Relaxed point defects in Cu3In2Be2Hg2AlTe10 (C2)

Each is one defect in a periodic cell, named by the atoms that it adds and removes. Nearby atoms may have rearranged, and its site needn't be the most stable one. Unless it was free, the lattice is the bulk crystal's, which may come from another functional.

One interstitial H atom (Al4Be8Cu12HHg8In8Te40, charge +1), relaxed in r2SCAN:
81
Lattice="12.3125 0 0.0073 6.142 0 12.3537 3.071 -15.188 6.1769" pbc="T T T"
Te 4.763 -1.566 1.413
Te 10.886 -1.566 1.405
Be 3.094 -5.962 3.059
Be 9.251 -5.952 3.086
Al 12.302 -3.067 3.05
Al 6.188 -3.042 3.071
Te 13.958 -7.488 4.349
Te 7.793 -7.481 4.359
Te 4.499 -4.507 4.507
Te 10.614 -4.472 4.528
Te 4.923 -10.601 4.694
Te 11.075 -10.601 4.699
Te 7.609 -1.573 4.748
Te 13.684 -1.517 4.699
Cu 15.086 -3.256 5.904
Hg 12.299 -6.088 6.134
Cu 3.093 -15.143 6.194
Cu 9.258 -15.144 6.176
Be 6.179 -12.129 6.164
Be 12.33 -12.114 6.187
In 3.089 -9.062 6.164
In 9.248 -9.058 6.173
Hg 6.183 -6.085 6.2
Cu 9.254 -2.992 6.166
H 3.855 -2.457 6.973
Te 4.683 -13.588 7.468
Te 10.836 -13.593 7.472
Te 10.895 -1.569 7.586
Te 7.431 -10.611 7.651
Te 13.589 -10.599 7.661
Te 7.904 -4.488 7.808
Te 14.009 -4.507 7.836
Te 4.966 -1.361 7.819
Te 4.545 -7.496 7.988
Te 10.711 -7.486 7.987
In 6.179 -15.178 9.232
In 12.322 -15.174 9.257
Hg 9.253 -12.058 9.26
Hg 15.405 -12.058 9.267
Cu 6.173 -9.041 9.257
Cu 12.33 -9.026 9.267
Be 9.261 -5.961 9.262
Be 15.421 -5.967 9.266
Al 12.299 -3.053 9.259
Al 6.27 -3.148 9.376
Te 7.787 -7.483 10.526
Te 13.949 -7.478 10.541
Te 10.614 -4.479 10.714
Te 16.766 -4.489 10.729
Te 11.062 -10.597 10.869
Te 17.224 -10.609 10.877
Te 7.651 -13.603 11.037
Te 13.807 -13.591 11.046
Te 13.73 -1.596 10.95
Te 7.621 -1.549 10.967
Cu 9.302 -15.095 12.287
Be 6.174 -12.126 12.343
Be 12.327 -12.113 12.337
In 9.236 -9.059 12.345
Cu 15.368 -15.127 12.368
In 15.405 -9.055 12.35
Hg 6.178 -6.077 12.363
Hg 12.323 -6.051 12.353
Cu 9.264 -3 12.363
Cu 15.393 -3.003 12.36
Te 16.967 -13.585 13.64
Te 10.844 -13.579 13.657
Te 7.423 -10.61 13.826
Te 13.578 -10.597 13.824
Te 7.875 -4.474 13.984
Te 14.028 -4.481 13.993
Te 10.695 -7.487 14.154
Te 16.85 -7.484 14.173
In 12.334 -15.177 15.437
Hg 9.242 -12.042 15.443
Cu 12.317 -9.028 15.433
Cu 18.474 -9.037 15.435
In 18.351 -15.077 15.545
Hg 15.381 -12.037 15.452
Te 13.818 -13.603 17.229
Te 19.977 -13.583 17.255

One interstitial H atom (Al4Be8Cu12HHg8In8Te40, charge -1), loosely relaxed in r2SCAN:
81
Lattice="12.3125 0 0.0073 6.142 0 12.3537 3.071 -15.188 6.1769" pbc="T T T"
Te 10.902 -1.606 1.411
Te 4.622 -1.519 1.353
H 7.624 -1.549 1.992
Al 6.613 -2.602 2.764
In 8.996 -0.225 2.99
Be 9.255 -6.003 3.091
Be 3.132 -5.89 3.122
Al 12.309 -3.069 3.091
In 3.029 -0.001 3.077
Te 4.554 -4.312 4.348
Te 7.762 -7.48 4.375
Te 13.951 -7.454 4.368
Te 10.593 -4.487 4.542
Te 4.877 -10.588 4.699
Te 11.045 -10.597 4.696
Te 13.711 -1.577 4.769
Te 7.599 -1.598 5.006
Hg 6.026 -5.903 6.054
Cu 3.115 -3.041 6.081
Cu 15.371 -15.151 6.188
Be 6.125 -12.121 6.167
Be 12.285 -12.127 6.183
In 9.207 -9.054 6.172
In 15.368 -9.046 6.193
Hg 12.308 -6.04 6.185
Cu 9.286 -3.059 6.29
Te 4.625 -13.578 7.473
Te 10.76 -13.574 7.45
Te 4.67 -1.582 7.611
Te 10.911 -1.573 7.632
Te 7.397 -10.617 7.653
Te 13.566 -10.621 7.657
Te 7.848 -4.544 7.835
Te 14.036 -4.471 7.802
Te 4.551 -7.465 7.949
Te 10.683 -7.496 7.989
Be 15.389 -5.971 9.233
Al 6.147 -3.074 9.233
Hg 9.212 -12.077 9.278
Hg 15.313 -12.134 9.327
Cu 6.126 -9.039 9.25
Cu 12.301 -9.048 9.259
Be 9.22 -5.992 9.279
Al 12.326 -3.073 9.29
In 9.203 -0.009 9.25
In 15.324 -0.027 9.287
Te 13.921 -7.483 10.522
Te 7.761 -7.515 10.551
Te 10.582 -4.492 10.712
Te 16.765 -4.505 10.677
Te 11.032 -10.613 10.876
Te 17.177 -10.626 10.865
Te 7.538 -1.57 10.911
Te 13.685 -13.691 10.979
Te 13.705 -1.588 10.995
Te 7.617 -13.622 11.051
Cu 15.327 -15.132 12.319
Be 12.31 -12.163 12.318
In 15.37 -9.057 12.34
Cu 15.418 -3.056 12.336
Cu 9.167 -3.013 12.323
Cu 9.174 -15.127 12.431
Be 18.442 -12.144 12.352
In 9.218 -9.071 12.375
Hg 12.285 -6.062 12.359
Hg 18.45 -6.047 12.359
Te 16.934 -13.612 13.643
Te 10.79 -13.576 13.669
Te 7.398 -10.635 13.836
Te 13.55 -10.613 13.802
Te 14.09 -4.582 13.946
Te 7.848 -4.493 13.994
Te 10.67 -7.484 14.178
Te 16.851 -7.52 14.164
Hg 15.373 -12.047 15.425
Cu 12.307 -9.037 15.429
Hg 9.203 -12.083 15.483
Cu 18.486 -9.032 15.455
Te 13.747 -13.566 17.185
Te 19.905 -13.621 17.243
Cu 15.294 -15.109 18.5

One interstitial H atom (Al4Be8Cu12HHg8In8Te40, atomic moments summing to 0.6 μB), relaxed in r2SCAN:
81
Lattice="12.3125 0 0.0073 6.142 0 12.3537 3.071 -15.188 6.1769" pbc="T T T"
Te 4.771 -1.574 1.399
Te 10.903 -1.578 1.388
Be 3.095 -5.961 3.067
Be 9.253 -5.96 3.092
Al 12.308 -3.064 3.054
Al 6.189 -3.041 3.063
In 3.111 -0.011 3.066
In 9.251 -0.004 3.068
Te 7.802 -7.481 4.369
Te 13.96 -7.485 4.356
Te 4.495 -4.499 4.505
Te 10.612 -4.473 4.52
Te 4.922 -10.593 4.686
Te 11.074 -10.602 4.695
Te 7.603 -1.579 4.748
Te 13.662 -1.525 4.726
Cu 15.092 -3.25 5.916
Hg 12.298 -6.08 6.14
Cu 3.098 -15.132 6.193
Cu 9.236 -15.11 6.187
Be 6.17 -12.12 6.165
Be 12.344 -12.104 6.186
In 3.097 -9.065 6.167
In 9.252 -9.07 6.175
Hg 6.182 -6.077 6.199
Cu 9.261 -2.99 6.165
H 3.889 -2.452 6.969
Te 4.688 -13.586 7.47
Te 10.842 -13.582 7.467
Te 10.906 -1.568 7.584
Te 7.428 -10.608 7.651
Te 13.588 -10.584 7.665
Te 7.932 -4.503 7.808
Te 14.01 -4.5 7.847
Te 5.045 -1.396 7.779
Te 4.545 -7.487 7.988
Te 10.717 -7.497 7.988
Hg 9.249 -12.075 9.263
Hg 15.403 -12.073 9.261
Cu 6.176 -9.029 9.253
Cu 12.337 -9.022 9.279
Be 9.265 -5.985 9.261
Be 15.42 -5.966 9.268
Al 12.292 -3.055 9.281
In 9.263 -0.002 9.262
Al 6.287 -3.161 9.351
Te 7.791 -7.49 10.534
Te 13.954 -7.473 10.548
Te 10.599 -4.499 10.703
Te 16.771 -4.486 10.717
Te 11.059 -10.592 10.869
Te 17.217 -10.587 10.854
Te 13.795 -13.584 11.04
Te 7.614 -1.559 10.968
Te 13.653 -1.643 11.024
Te 7.646 -13.588 11.051
Cu 9.317 -15.079 12.273
Be 6.162 -12.1 12.326
Be 12.326 -12.107 12.336
Cu 15.36 -15.103 12.367
In 9.238 -9.061 12.354
In 15.403 -9.062 12.351
Hg 6.173 -6.074 12.362
Hg 12.32 -6.044 12.355
Cu 9.267 -3.009 12.356
Cu 15.39 -3.018 12.362
Te 16.944 -13.531 13.601
Te 10.85 -13.576 13.658
Te 7.419 -10.605 13.826
Te 13.563 -10.58 13.821
Te 7.88 -4.473 13.988
Te 14.033 -4.49 14.006
Te 10.693 -7.482 14.162
Te 16.846 -7.487 14.174
Hg 15.381 -12.046 15.429
Cu 12.321 -9.016 15.443
Cu 18.476 -9.032 15.441
In 18.326 -15.137 15.526
Hg 9.229 -12.063 15.452
Te 13.804 -13.583 17.223
Te 19.98 -13.568 17.269
